Relaxed crystal structures

K2SnSe3 (Pnma), relaxed in r2SCAN+rVV10:
{"group": "Pnma", "cell": {"a": 9.841, "b": 4.197, "c": 18.148}, "sites": [["K", "4c", 0.0491, 0.25, 0.2127], ["K", "4c", 0.2368, 0.25, 0.9444], ["Sn", "4c", 0.165, 0.25, 0.6326], ["Se", "4c", -0.0163, 0.25, 0.4083], ["Se", "4c", 0.2041, 0.25, 0.767], ["Se", "4c", 0.3805, 0.25, 0.5632]]}

Ba2ZnSe3 (Pnma), relaxed in r2SCAN+rVV10:
{"group": "Pnma", "cell": {"a": 12.457, "b": 4.353, "c": 13.083}, "sites": [["Ba", "4c", 0.1755, 0.25, 0.4849], ["Ba", "4c", 0.5119, 0.25, 0.676], ["Zn", "4c", 0.2548, 0.25, 0.1968], ["Se", "4c", 0.1322, 0.25, 0.0525], ["Se", "4c", 0.4422, 0.25, 0.1388], ["Se", "4c", 0.2772, 0.25, 0.7942]]}

Ba2CdSe3 (Pnma), relaxed in r2SCAN+rVV10:
{"group": "Pnma", "cell": {"a": 12.514, "b": 4.481, "c": 13.365}, "sites": [["Ba", "4c", 0.175, 0.25, 0.4931], ["Ba", "4c", 0.5104, 0.25, 0.6766], ["Cd", "4c", 0.2518, 0.25, 0.2075], ["Se", "4c", 0.1258, 0.25, 0.0525], ["Se", "4c", 0.4496, 0.25, 0.1392], ["Se", "4c", 0.2813, 0.25, 0.8113]]}

Na2SnSe3 (Aea2), relaxed in r2SCAN:
{"group": "Aea2", "cell": {"a": 16.375, "b": 13.506, "c": 6.174}, "sites": [["Na", "8b", 0.8356, 0.4743, 0.28], ["Na", "8b", 0.9723, 0.1334, 0.2641], ["Sn", "8b", 0.8337, 0.2731, 0.8402], ["Se", "8b", 0.8562, 0.4539, 0.7773], ["Se", "8b", 0.9452, 0.153, 0.7627], ["Se", "8b", 0.8176, 0.2445, 0.2534]]}

Ba2ZnSe3 (Cmc21), relaxed in r2SCAN+rVV10:
{"group": "Cmc2_1", "cell": {"a": 4.363, "b": 18.211, "c": 8.985}, "sites": [["Ba", "4a", 0, 0.4627, 0.418], ["Ba", "4a", 0, 0.7908, 0.7482], ["Zn", "4a", 0, 0.8952, 0.1367], ["Se", "4a", 0, 0.3601, 0.0103], ["Se", "4a", 0, 0.0283, 0.186], ["Se", "4a", 0, 0.8254, 0.3709]]}

Cs2PbSe3 (Cmce), relaxed in r2SCAN:
{"group": "Cmce", "cell": {"a": 23.636, "b": 8.792, "c": 8.817}, "sites": [["Cs", "8d", 0.4242, 0, 0], ["Cs", "8d", 0.2662, 0, 0], ["Pb", "8d", 0.0817, 0, 0], ["Se", "8f", 0, 0.1557, 0.1558], ["Se", "16g", 0.144, 0.1739, 0.8262]]}

K2SnSe3 (Cmc21), relaxed in r2SCAN+rVV10:
{"group": "Cmc2_1", "cell": {"a": 12.937, "b": 8.341, "c": 7.27}, "sites": [["K", "8b", 0.1595, 0.6592, 0.25], ["Sn", "4a", 0, 0.0938, 0.2014], ["Se", "8b", 0.1382, 0.9661, -0.0337], ["Se", "4a", 0, 0.3804, 0.1067]]}
